Relaxed structures from a DFT study of AlEt3 adsorbed on TiN(111), with a full layer of NH in the places of the next N

They can include metastable forms and reference structures, such as a clean host or a free molecule. Learned potentials proposed many of the starting structures, and made any amorphous part.

A slab (AlC6H27N48O12Ti48), relaxed in r2SCAN+rVV10 with the first 48 atoms held:
142
Lattice="10.3475 0 0 -5.1737 8.9612 0 0 0 31" pbc="T T F"
O 1.725 0 5
O 6.898 0 5
O -0.862 1.494 5
O 4.311 1.494 5
O 1.725 2.987 5
O 6.898 2.987 5
O -0.862 4.481 5
O 4.311 4.481 5
O -3.449 5.974 5
O 1.725 5.974 5
O -0.862 7.468 5
O 4.311 7.468 5
Ti 3.449 0 5.95
Ti 8.623 0 5.95
Ti 0.862 1.494 5.95
Ti 6.036 1.494 5.95
Ti -1.725 2.987 5.95
Ti 3.449 2.987 5.95
Ti 0.862 4.481 5.95
Ti 6.036 4.481 5.95
Ti -1.725 5.974 5.95
Ti 3.449 5.974 5.95
Ti -4.311 7.468 5.95
Ti 0.862 7.468 5.95
N 0 0 7.17
N 5.174 0 7.17
N 2.587 1.494 7.17
N 7.761 1.494 7.17
N 0 2.987 7.17
N 5.174 2.987 7.17
N -2.587 4.481 7.17
N 2.587 4.481 7.17
N 0 5.974 7.17
N 5.174 5.974 7.17
N -2.587 7.468 7.17
N 2.587 7.468 7.17
Ti 1.725 0 8.389
Ti 6.898 0 8.389
Ti -0.862 1.494 8.389
Ti 4.311 1.494 8.389
Ti 1.725 2.987 8.389
Ti 6.898 2.987 8.389
Ti -0.862 4.481 8.389
Ti 4.311 4.481 8.389
Ti -3.449 5.974 8.389
Ti 1.725 5.974 8.389
Ti -0.862 7.468 8.389
Ti 4.311 7.468 8.389
N 8.622 0.004 9.613
N 0.861 1.49 9.613
N 6.036 1.495 9.608
N -1.723 2.989 9.608
N 3.447 2.985 9.609
N 0.865 4.481 9.611
N 6.036 4.483 9.61
N -1.722 5.976 9.61
N 3.45 5.975 9.611
N 0.863 7.469 9.61
N 6.034 7.468 9.613
N -1.727 8.959 9.614
Ti 5.175 0.002 10.827
Ti 2.586 1.495 10.832
Ti 7.757 1.508 10.838
Ti 0 2.986 10.831
Ti 5.169 2.99 10.826
Ti -2.584 4.484 10.83
Ti 2.593 4.479 10.837
Ti 0.006 5.977 10.832
Ti 5.173 5.978 10.837
Ti -2.595 7.463 10.844
Ti 2.589 7.467 10.835
Ti -5.171 8.956 10.843
N 6.896 0.004 12.044
N 4.31 1.494 12.046
N 1.723 2.985 12.05
N 6.902 2.992 12.046
N -0.86 4.479 12.049
N -0.862 7.471 12.047
N -0.86 1.496 12.051
N 4.312 4.489 12.05
N -3.452 5.979 12.052
N 1.725 5.975 12.05
N 4.319 7.461 12.061
N -3.459 8.943 12.068
Ti 6.077 4.463 13.223
Ti 3.446 0.002 13.292
Ti 8.622 0.01 13.27
Ti 0.866 1.493 13.292
Ti 6.037 1.504 13.281
Ti -1.712 2.993 13.302
Ti 3.454 2.996 13.274
Ti 0.874 4.488 13.287
Ti -1.716 5.974 13.276
Ti 3.43 5.994 13.285
Ti 6.03 7.449 13.342
Ti 0.861 7.481 13.292
N 2.594 1.503 14.345
N 5.171 3.001 14.34
N -2.579 4.486 14.345
N 0.001 5.978 14.348
N -2.575 7.465 14.336
N 2.57 7.484 14.319
N 5.172 0.009 14.353
N 7.761 1.496 14.351
N 0.007 2.986 14.359
N 2.592 4.48 14.354
N 5.167 8.958 14.358
N 5.124 5.988 14.56
H 5.03 5.024 14.934
H -2.621 7.392 15.348
H 2.679 7.483 15.327
H 10.303 0.035 15.374
H 2.62 1.545 15.358
H 7.75 1.465 15.366
H 5.168 2.916 15.352
H 0.01 2.99 15.374
H 2.595 4.472 15.371
H 7.731 4.52 15.36
H -0.024 5.976 15.363
H -0.002 8.953 15.369
H 1.927 0.118 16.465
H 6.665 3.302 16.603
H 1.805 6.337 16.628
Al 5.141 6.348 16.57
H 4.177 3.865 16.916
H 3.404 8.398 16.855
H -2.591 6.661 17.068
C 3.603 7.418 17.313
C 4.969 4.493 17.353
C -3.541 7.12 17.381
C -3.395 8.644 17.457
C 6.245 3.659 17.551
C 2.279 6.672 17.558
H 0.874 0.143 17.867
H 7.029 4.25 18.032
H 2.615 0.012 18.084
H 1.537 7.276 18.092
H 6.089 2.771 18.175
H 2.447 5.771 18.154
H 4.017 7.683 18.299
H 4.577 4.732 18.353
H -3.667 6.741 18.409

A slab (AlC6H27N48O12Ti48), relaxed in r2SCAN+rVV10 with the first 48 atoms held:
142
Lattice="10.3475 0 0 -5.1737 8.9612 0 0 0 31" pbc="T T F"
O 1.725 0 5
O 6.898 0 5
O -0.862 1.494 5
O 4.311 1.494 5
O 1.725 2.987 5
O 6.898 2.987 5
O -0.862 4.481 5
O 4.311 4.481 5
O -3.449 5.974 5
O 1.725 5.974 5
O -0.862 7.468 5
O 4.311 7.468 5
Ti 3.449 0 5.95
Ti 8.623 0 5.95
Ti 0.862 1.494 5.95
Ti 6.036 1.494 5.95
Ti -1.725 2.987 5.95
Ti 3.449 2.987 5.95
Ti 0.862 4.481 5.95
Ti 6.036 4.481 5.95
Ti -1.725 5.974 5.95
Ti 3.449 5.974 5.95
Ti -4.311 7.468 5.95
Ti 0.862 7.468 5.95
N 0 0 7.17
N 5.174 0 7.17
N 2.587 1.494 7.17
N 7.761 1.494 7.17
N 0 2.987 7.17
N 5.174 2.987 7.17
N -2.587 4.481 7.17
N 2.587 4.481 7.17
N 0 5.974 7.17
N 5.174 5.974 7.17
N -2.587 7.468 7.17
N 2.587 7.468 7.17
Ti 1.725 0 8.389
Ti 6.898 0 8.389
Ti -0.862 1.494 8.389
Ti 4.311 1.494 8.389
Ti 1.725 2.987 8.389
Ti 6.898 2.987 8.389
Ti -0.862 4.481 8.389
Ti 4.311 4.481 8.389
Ti -3.449 5.974 8.389
Ti 1.725 5.974 8.389
Ti -0.862 7.468 8.389
Ti 4.311 7.468 8.389
N 3.453 -0.001 9.613
N 8.626 -0.001 9.61
N 0.863 1.493 9.612
N 6.037 1.494 9.608
N -1.725 2.992 9.609
N 3.449 2.986 9.61
N 0.861 4.479 9.612
N 6.035 4.485 9.613
N -1.727 5.977 9.613
N 3.45 5.971 9.609
N -4.311 7.47 9.613
N 0.863 7.465 9.608
Ti 0.004 0.001 10.837
Ti 2.586 1.492 10.837
Ti 7.767 1.501 10.825
Ti -0.006 2.985 10.837
Ti 5.174 2.988 10.827
Ti -2.584 4.481 10.832
Ti 2.587 4.476 10.832
Ti -0.002 5.976 10.831
Ti 5.173 5.987 10.845
Ti -2.592 7.471 10.843
Ti 2.59 7.464 10.827
Ti 0.013 8.958 10.836
N 4.314 1.493 12.047
N 1.725 2.986 12.049
N 6.902 2.989 12.047
N 4.312 4.479 12.048
N 1.724 5.972 12.048
N 1.728 8.957 12.039
N -0.858 1.492 12.052
N -0.865 4.482 12.053
N -3.459 5.993 12.063
N -0.863 7.466 12.053
N 4.317 7.467 12.053
N -3.456 8.959 12.064
Ti 3.412 8.939 13.214
Ti 3.458 0.006 13.287
Ti 0.889 1.507 13.279
Ti 6.046 1.496 13.273
Ti -1.721 2.985 13.293
Ti 3.462 2.99 13.295
Ti 0.86 4.473 13.283
Ti 6.039 4.49 13.285
Ti -1.728 5.98 13.292
Ti 3.443 5.974 13.286
Ti 0.862 7.458 13.294
Ti 6.019 7.494 13.337
N 2.608 1.503 14.33
N 7.77 1.481 14.343
N 5.184 2.986 14.348
N 5.167 5.965 14.327
N 2.583 7.463 14.346
N 0.014 8.96 14.342
N 0.002 2.982 14.356
N 2.586 4.475 14.35
N 7.758 4.48 14.354
N -0.004 5.971 14.354
N -2.588 7.474 14.361
N 0.037 0.034 14.557
H 9.589 0.582 14.934
H 2.497 1.449 15.339
H 5.197 6.006 15.339
H 7.677 1.462 15.354
H 0.024 2.972 15.372
H 5.177 2.973 15.363
H 2.58 4.462 15.366
H 7.75 4.461 15.37
H 0.003 5.951 15.369
H -2.558 7.447 15.377
H 2.622 7.497 15.361
H 0.051 8.957 15.356
H 3.719 0.183 16.537
H 8.761 2.632 16.616
Al -4.845 8.757 16.569
H 3.807 5.886 16.677
H 6.402 6.233 16.823
H 8.049 0.187 16.935
H 1.905 1.911 17.069
C 5.668 6.892 17.31
C 8.988 0.572 17.362
C 1.825 0.86 17.385
C 3.221 0.238 17.508
C 8.885 2.092 17.561
C 4.367 6.12 17.59
H -2.01 8.175 17.889
H -0.555 2.489 18.026
H 4.533 5.171 18.112
H 3.887 0.791 18.18
H 8.046 2.389 18.201
H 3.692 6.712 18.213
H 6.134 7.108 18.285
H 9.015 0.114 18.363
H 1.405 0.943 18.402

A slab (AlC6H27N48O12Ti48), relaxed in r2SCAN+rVV10 with the first 48 atoms held:
142
Lattice="10.3475 0 0 -5.1737 8.9612 0 0 0 31" pbc="T T F"
O 1.725 0 5
O 6.898 0 5
O -0.862 1.494 5
O 4.311 1.494 5
O 1.725 2.987 5
O 6.898 2.987 5
O -0.862 4.481 5
O 4.311 4.481 5
O -3.449 5.974 5
O 1.725 5.974 5
O -0.862 7.468 5
O 4.311 7.468 5
Ti 3.449 0 5.95
Ti 8.623 0 5.95
Ti 0.862 1.494 5.95
Ti 6.036 1.494 5.95
Ti -1.725 2.987 5.95
Ti 3.449 2.987 5.95
Ti 0.862 4.481 5.95
Ti 6.036 4.481 5.95
Ti -1.725 5.974 5.95
Ti 3.449 5.974 5.95
Ti -4.311 7.468 5.95
Ti 0.862 7.468 5.95
N 0 0 7.17
N 5.174 0 7.17
N 2.587 1.494 7.17
N 7.761 1.494 7.17
N 0 2.987 7.17
N 5.174 2.987 7.17
N -2.587 4.481 7.17
N 2.587 4.481 7.17
N 0 5.974 7.17
N 5.174 5.974 7.17
N -2.587 7.468 7.17
N 2.587 7.468 7.17
Ti 1.725 0 8.389
Ti 6.898 0 8.389
Ti -0.862 1.494 8.389
Ti 4.311 1.494 8.389
Ti 1.725 2.987 8.389
Ti 6.898 2.987 8.389
Ti -0.862 4.481 8.389
Ti 4.311 4.481 8.389
Ti -3.449 5.974 8.389
Ti 1.725 5.974 8.389
Ti -0.862 7.468 8.389
Ti 4.311 7.468 8.389
N 3.452 0.001 9.61
N 8.624 0 9.611
N 0.86 1.494 9.612
N 6.036 1.494 9.609
N -1.726 2.991 9.612
N 3.446 2.985 9.613
N 0.862 4.478 9.613
N 6.036 4.483 9.608
N -1.723 5.976 9.609
N 3.447 5.973 9.609
N -4.312 7.47 9.611
N 0.866 7.467 9.611
Ti -0.002 0.004 10.838
Ti 5.178 0.002 10.83
Ti 2.58 1.488 10.841
Ti 7.764 1.493 10.834
Ti 0 2.982 10.841
Ti 5.175 2.99 10.826
Ti -2.592 4.495 10.838
Ti 2.587 4.485 10.832
Ti 0 5.973 10.831
Ti 5.168 5.977 10.829
Ti -2.584 7.472 10.831
Ti 2.595 7.464 10.839
N 6.901 0 12.046
N 4.31 1.495 12.045
N 6.897 2.992 12.043
N 4.31 4.483 12.049
N -3.447 5.98 12.046
N -0.86 7.467 12.05
N 1.724 0.005 12.052
N -0.857 1.488 12.063
N 1.715 2.971 12.061
N -0.861 4.482 12.051
N 1.727 5.972 12.052
N 4.311 7.475 12.055
Ti -4.272 7.451 13.224
Ti 3.457 -0.001 13.288
Ti 8.606 0.023 13.288
Ti 0.858 1.477 13.33
Ti 6.032 1.507 13.278
Ti -1.726 2.995 13.277
Ti 3.448 2.989 13.286
Ti 0.868 4.483 13.289
Ti 6.037 4.491 13.283
Ti -1.712 5.979 13.299
Ti 3.456 5.983 13.292
Ti 0.874 7.474 13.281
N 5.181 0.003 14.344
N 2.6 1.494 14.328
N 7.735 1.504 14.321
N 5.173 2.994 14.348
N 5.177 5.989 14.349
N -2.583 7.467 14.349
N 0.003 2.989 14.352
N -2.587 4.482 14.353
N 2.591 4.481 14.354
N 0.007 5.974 14.355
N 2.592 7.472 14.358
N 10.31 0.037 14.558
H 5.04 8.052 14.962
H 2.511 1.476 15.34
H 7.757 1.488 15.334
H 5.194 0.006 15.359
H -0.028 3.018 15.368
H 5.169 2.973 15.363
H 2.594 4.472 15.37
H 7.745 4.461 15.368
H 5.194 5.918 15.363
H 0.006 5.983 15.37
H -2.636 7.472 15.363
H 2.583 7.474 15.374
H 3.45 0.09 16.53
Al 0.047 0.501 16.562
H 8.676 2.555 16.58
H 4.15 7.058 16.859
H 2.071 2.216 17.024
H 5.891 6.986 17.012
H 7.974 1.096 17.236
C 8.901 1.693 17.221
C 5.012 7.591 17.29
C 1.755 1.215 17.356
C 2.972 0.291 17.494
H -2.494 8.281 17.905
H 3.748 0.695 18.154
H 1.379 1.407 18.372
C -1.203 2.231 18.641
H -0.371 2.94 18.656
C 4.875 7.572 18.819
H 8.271 2.751 19.047
H 3.956 8.072 19.137
H 4.849 6.56 19.237
H 9.399 1.436 19.346
H -4.644 8.096 19.304

A slab (AlC6H27N48O12Ti48), relaxed in r2SCAN+rVV10 with the first 48 atoms held:
142
Lattice="10.3475 0 0 -5.1737 8.9612 0 0 0 31" pbc="T T F"
O 1.725 0 5
O 6.898 0 5
O -0.862 1.494 5
O 4.311 1.494 5
O 1.725 2.987 5
O 6.898 2.987 5
O -0.862 4.481 5
O 4.311 4.481 5
O -3.449 5.974 5
O 1.725 5.974 5
O -0.862 7.468 5
O 4.311 7.468 5
Ti 3.449 0 5.95
Ti 8.623 0 5.95
Ti 0.862 1.494 5.95
Ti 6.036 1.494 5.95
Ti -1.725 2.987 5.95
Ti 3.449 2.987 5.95
Ti 0.862 4.481 5.95
Ti 6.036 4.481 5.95
Ti -1.725 5.974 5.95
Ti 3.449 5.974 5.95
Ti -4.311 7.468 5.95
Ti 0.862 7.468 5.95
N 0 0 7.17
N 5.174 0 7.17
N 2.587 1.494 7.17
N 7.761 1.494 7.17
N 0 2.987 7.17
N 5.174 2.987 7.17
N -2.587 4.481 7.17
N 2.587 4.481 7.17
N 0 5.974 7.17
N 5.174 5.974 7.17
N -2.587 7.468 7.17
N 2.587 7.468 7.17
Ti 1.725 0 8.389
Ti 6.898 0 8.389
Ti -0.862 1.494 8.389
Ti 4.311 1.494 8.389
Ti 1.725 2.987 8.389
Ti 6.898 2.987 8.389
Ti -0.862 4.481 8.389
Ti 4.311 4.481 8.389
Ti -3.449 5.974 8.389
Ti 1.725 5.974 8.389
Ti -0.862 7.468 8.389
Ti 4.311 7.468 8.389
N 3.448 0 9.613
N 8.625 0.001 9.611
N 0.863 1.493 9.613
N 6.036 1.493 9.61
N -1.724 2.987 9.61
N 3.449 2.986 9.611
N 0.862 4.48 9.609
N 6.036 4.481 9.61
N -1.726 5.976 9.611
N 3.45 5.975 9.609
N -4.311 7.469 9.613
N 0.862 7.469 9.609
Ti 0.001 0 10.843
Ti 5.175 0.001 10.835
Ti 2.586 1.494 10.844
Ti 7.761 1.496 10.831
Ti 0 2.989 10.835
Ti 5.176 2.987 10.831
Ti -2.588 4.48 10.831
Ti 2.586 4.48 10.83
Ti -0.001 5.977 10.829
Ti 5.173 5.974 10.836
Ti -2.586 7.469 10.843
Ti 2.588 7.469 10.829
N 6.899 0.001 12.047
N 6.898 2.987 12.049
N -0.863 4.481 12.047
N 4.312 4.481 12.047
N 1.725 5.975 12.044
N 1.724 0 12.065
N -0.862 1.495 12.052
N 4.312 1.493 12.052
N 1.724 2.987 12.053
N -3.45 5.974 12.052
N -0.862 7.469 12.052
N 4.312 7.468 12.052
Ti 3.451 0.003 13.299
Ti 8.613 0.002 13.279
Ti 0.866 1.498 13.299
Ti 6.032 1.5 13.282
Ti -1.723 2.984 13.282
Ti 3.456 3.002 13.28
Ti 0.871 4.479 13.276
Ti 6.044 4.488 13.282
Ti -1.716 5.969 13.28
Ti 3.452 5.986 13.277
Ti -4.31 7.473 13.3
Ti 0.856 7.468 13.276
N 5.177 0.002 14.351
N 2.588 1.499 14.361
N 7.76 1.492 14.357
N -0.002 2.99 14.351
N 5.173 2.99 14.357
N -2.584 4.481 14.357
N 2.589 4.487 14.351
N 0.004 5.97 14.351
N 5.173 5.971 14.351
N -2.584 7.466 14.361
N 2.581 7.468 14.351
N 5.171 8.96 14.361
H 10.207 0.02 15.366
H 7.735 1.487 15.372
H 2.671 1.583 15.368
H -0.025 3.019 15.364
H 5.181 2.994 15.372
H 2.604 4.537 15.365
H 7.764 4.453 15.372
H 0.039 5.912 15.364
H 5.143 5.93 15.363
H -2.548 7.331 15.366
H 2.512 7.448 15.363
H 0.04 8.947 15.364
H 1.756 3.097 16.641
H -0.789 7.36 16.643
H 4.177 7.43 16.636
H 4.06 0.92 16.92
H -0.266 1.557 16.92
H 6.522 6.452 16.923
Al -3.461 8.951 17.437
C 3.661 0.199 17.645
C 0.559 1.573 17.644
C 1.276 2.929 17.608
C 4.561 7.101 17.606
C 6.094 7.16 17.645
C -0.696 7.861 17.611
H 0.598 3.773 17.78
H 4.169 6.092 17.779
H 0.373 8.027 17.783
H 2.061 2.988 18.367
H -1.038 7.152 18.369
H 4.115 7.752 18.362
H 3.8 0.694 18.618
H 0.061 1.447 18.618
H -3.898 6.794 18.621

A slab (AlC6H27N48O12Ti48), relaxed in rev-vdW-DF2 with the first 48 atoms held:
142
Lattice="10.362 0 0 -5.181 8.9737 0 0 0 31.0434" pbc="T T F"
O 1.727 0 5.007
O 6.908 0 5.007
O -0.863 1.496 5.007
O 4.317 1.496 5.007
O 1.727 2.991 5.007
O 6.908 2.991 5.007
O -0.863 4.487 5.007
O 4.317 4.487 5.007
O -3.454 5.982 5.007
O 1.727 5.982 5.007
O -0.863 7.479 5.007
O 4.317 7.479 5.007
Ti 3.454 0 5.958
Ti 8.635 0 5.958
Ti 0.863 1.496 5.958
Ti 6.045 1.496 5.958
Ti -1.727 2.991 5.958
Ti 3.454 2.991 5.958
Ti 0.863 4.487 5.958
Ti 6.045 4.487 5.958
Ti -1.727 5.982 5.958
Ti 3.454 5.982 5.958
Ti -4.317 7.479 5.958
Ti 0.863 7.479 5.958
N 0 0 7.18
N 5.181 0 7.18
N 2.591 1.496 7.18
N 7.772 1.496 7.18
N 0 2.991 7.18
N 5.181 2.991 7.18
N -2.591 4.487 7.18
N 2.591 4.487 7.18
N 0 5.982 7.18
N 5.181 5.982 7.18
N -2.591 7.479 7.18
N 2.591 7.479 7.18
Ti 1.727 0 8.401
Ti 6.908 0 8.401
Ti -0.863 1.496 8.401
Ti 4.317 1.496 8.401
Ti 1.727 2.991 8.401
Ti 6.908 2.991 8.401
Ti -0.863 4.487 8.401
Ti 4.317 4.487 8.401
Ti -3.454 5.982 8.401
Ti 1.727 5.982 8.401
Ti -0.863 7.479 8.401
Ti 4.317 7.479 8.401
N 8.634 0.004 9.626
N 0.863 1.493 9.626
N 6.044 1.497 9.621
N -1.725 2.993 9.621
N 3.452 2.99 9.622
N 0.867 4.487 9.624
N 6.044 4.49 9.623
N -1.724 5.984 9.624
N 3.455 5.983 9.624
N 0.865 7.479 9.623
N 6.043 7.479 9.626
N -1.73 8.972 9.626
Ti 5.182 0.002 10.843
Ti 2.59 1.498 10.847
Ti 0 2.991 10.846
Ti 5.176 2.994 10.842
Ti -2.586 4.491 10.844
Ti 0.006 5.986 10.847
Ti 2.593 7.479 10.85
Ti 7.769 1.511 10.852
Ti 2.597 4.485 10.853
Ti 5.181 5.987 10.855
Ti -2.598 7.475 10.86
Ti -5.178 8.969 10.858
N 6.906 0.004 12.059
N -0.86 1.499 12.066
N 4.316 1.496 12.061
N 1.726 2.99 12.065
N 6.912 2.998 12.061
N -0.86 4.486 12.064
N 4.319 4.496 12.068
N -3.457 5.988 12.069
N 1.729 5.984 12.066
N -0.863 7.481 12.063
N 4.326 7.472 12.078
N -3.464 8.955 12.084
Ti 6.085 4.467 13.242
Ti 3.451 0.002 13.305
Ti 8.633 0.009 13.282
Ti 0.869 1.496 13.304
Ti 6.047 1.503 13.294
Ti -1.714 2.995 13.314
Ti 3.46 3.001 13.289
Ti 0.874 4.493 13.3
Ti -1.719 5.981 13.289
Ti 3.434 6.001 13.301
Ti 0.861 7.49 13.305
Ti 6.036 7.456 13.367
N 2.573 7.494 14.344
N 5.18 0.01 14.379
N 10.355 -0.001 14.383
N 2.598 1.505 14.37
N 7.772 1.497 14.376
N 0.006 2.99 14.385
N 5.18 3.006 14.367
N -2.583 4.491 14.371
N 2.595 4.487 14.38
N 0 5.986 14.374
N -2.578 7.477 14.363
N 5.132 6.004 14.59
H 5.052 5.032 14.971
H 10.312 0.046 15.407
H 2.621 1.54 15.393
H 7.763 1.469 15.4
H 5.182 2.909 15.386
H 0.011 2.995 15.409
H 2.593 4.473 15.405
H 7.751 4.515 15.395
H -0.018 5.986 15.398
H -2.614 7.407 15.384
H 2.68 7.495 15.361
H -0.001 8.968 15.404
H 1.909 0.156 16.547
Al 5.141 6.38 16.631
H 6.679 3.337 16.68
H 1.793 6.368 16.706
H 4.163 3.889 16.932
H 3.405 8.451 16.869
H -2.589 6.682 17.095
C 4.949 4.512 17.406
C -3.538 7.143 17.44
C 3.599 7.476 17.359
C -3.384 8.669 17.541
C 6.22 3.671 17.628
C 2.268 6.744 17.629
H 0.907 0.153 18.002
H 2.667 0.01 18.144
H 1.52 7.378 18.137
H 6.041 2.76 18.226
H 6.993 4.252 18.157
H 2.429 5.863 18.27
H 4.022 7.769 18.342
H 4.524 4.742 18.405
H -3.643 6.742 18.47

A slab (AlC6H27N48O12Ti48), relaxed in vdW-DF2 with the first 48 atoms held:
142
Lattice="10.6041 0 0 -5.3021 9.1834 0 0 0 31.7688" pbc="T T F"
O 1.768 0 5.124
O 7.069 0 5.124
O -0.883 1.531 5.124
O 4.418 1.531 5.124
O 1.768 3.061 5.124
O 7.069 3.061 5.124
O -0.883 4.592 5.124
O 4.418 4.592 5.124
O -3.535 6.122 5.124
O 1.768 6.122 5.124
O -0.883 7.653 5.124
O 4.418 7.653 5.124
Ti 3.534 0 6.098
Ti 8.837 0 6.098
Ti 0.883 1.531 6.098
Ti 6.186 1.531 6.098
Ti -1.768 3.061 6.098
Ti 3.534 3.061 6.098
Ti 0.883 4.592 6.098
Ti 6.186 4.592 6.098
Ti -1.768 6.122 6.098
Ti 3.534 6.122 6.098
Ti -4.418 7.653 6.098
Ti 0.883 7.653 6.098
N 0 0 7.348
N 5.302 0 7.348
N 2.651 1.531 7.348
N 7.953 1.531 7.348
N 0 3.061 7.348
N 5.302 3.061 7.348
N -2.651 4.592 7.348
N 2.651 4.592 7.348
N 0 6.122 7.348
N 5.302 6.122 7.348
N -2.651 7.653 7.348
N 2.651 7.653 7.348
Ti 1.768 0 8.597
Ti 7.069 0 8.597
Ti -0.883 1.531 8.597
Ti 4.418 1.531 8.597
Ti 1.768 3.061 8.597
Ti 7.069 3.061 8.597
Ti -0.883 4.592 8.597
Ti 4.418 4.592 8.597
Ti -3.535 6.122 8.597
Ti 1.768 6.122 8.597
Ti -0.883 7.653 8.597
Ti 4.418 7.653 8.597
N 0.883 1.528 9.85
N 6.185 1.532 9.842
N -1.766 3.063 9.843
N 3.532 3.062 9.844
N 0.888 4.592 9.849
N 6.185 4.596 9.849
N -1.766 6.125 9.846
N 0.885 7.653 9.846
N 8.836 0.003 9.852
N 3.537 6.124 9.85
N 6.183 7.653 9.851
N -1.771 9.181 9.85
Ti 5.307 0.002 11.09
Ti 2.653 1.541 11.093
Ti 7.945 1.553 11.105
Ti -0.004 3.059 11.097
Ti 5.291 3.06 11.087
Ti -2.643 4.598 11.091
Ti 2.662 4.592 11.113
Ti 0.001 6.128 11.095
Ti 5.299 6.133 11.116
Ti -2.663 7.647 11.118
Ti 2.651 7.646 11.106
Ti -5.293 9.178 11.116
N 7.066 0.004 12.334
N -0.882 1.534 12.343
N 4.417 1.532 12.337
N 1.769 3.06 12.343
N 7.072 3.065 12.336
N -0.883 4.591 12.342
N 1.772 6.12 12.347
N -0.883 7.653 12.337
N 4.418 4.602 12.352
N 7.063 6.128 12.354
N 4.429 7.641 12.37
N -3.542 9.17 12.358
Ti 6.23 4.548 13.52
Ti 3.525 0.001 13.602
Ti 8.836 0.01 13.585
Ti 0.894 1.534 13.615
Ti 6.185 1.528 13.615
Ti -1.748 3.061 13.637
Ti 3.546 3.069 13.614
Ti 0.898 4.603 13.608
Ti -1.765 6.113 13.609
Ti 0.872 7.662 13.613
Ti 3.526 6.143 13.659
Ti 6.173 7.63 13.714
N -0.006 0.013 14.692
N 5.299 0.003 14.688
N 2.658 1.537 14.683
N 7.952 1.531 14.688
N 0.006 3.06 14.696
N 5.304 3.063 14.675
N -2.646 4.59 14.683
N 2.652 4.587 14.699
N -0.002 6.126 14.685
N -2.635 7.649 14.68
N 2.624 7.673 14.654
N 5.235 6.194 14.951
H 5.407 5.265 15.365
H 10.551 0.071 15.709
H 2.677 1.545 15.702
H 7.943 1.509 15.708
H 5.309 3.002 15.691
H 0.021 3.071 15.716
H 2.652 4.554 15.718
H 7.939 4.597 15.702
H -0.009 6.125 15.705
H -2.606 7.612 15.696
H 2.653 7.704 15.667
H -0.017 9.181 15.709
H 1.844 0.111 16.965
Al 5.155 6.569 17.117
H 6.737 3.588 17.163
H 1.821 6.588 17.16
H 3.46 8.659 17.208
H 4.188 4.074 17.256
H -2.816 6.821 17.436
C 4.917 4.673 17.823
C 3.625 7.731 17.774
C -3.714 7.295 17.862
C -3.508 8.831 17.955
C 6.192 3.821 18.086
C 2.26 7.037 18.059
H 0.963 0.123 18.485
H 1.513 7.725 18.472
H -2.59 9.108 18.487
H 5.97 2.863 18.571
H 6.893 4.354 18.735
H 4.019 8.084 18.74
H 4.426 4.834 18.795
H 2.383 6.224 18.78
H -3.744 6.903 18.892
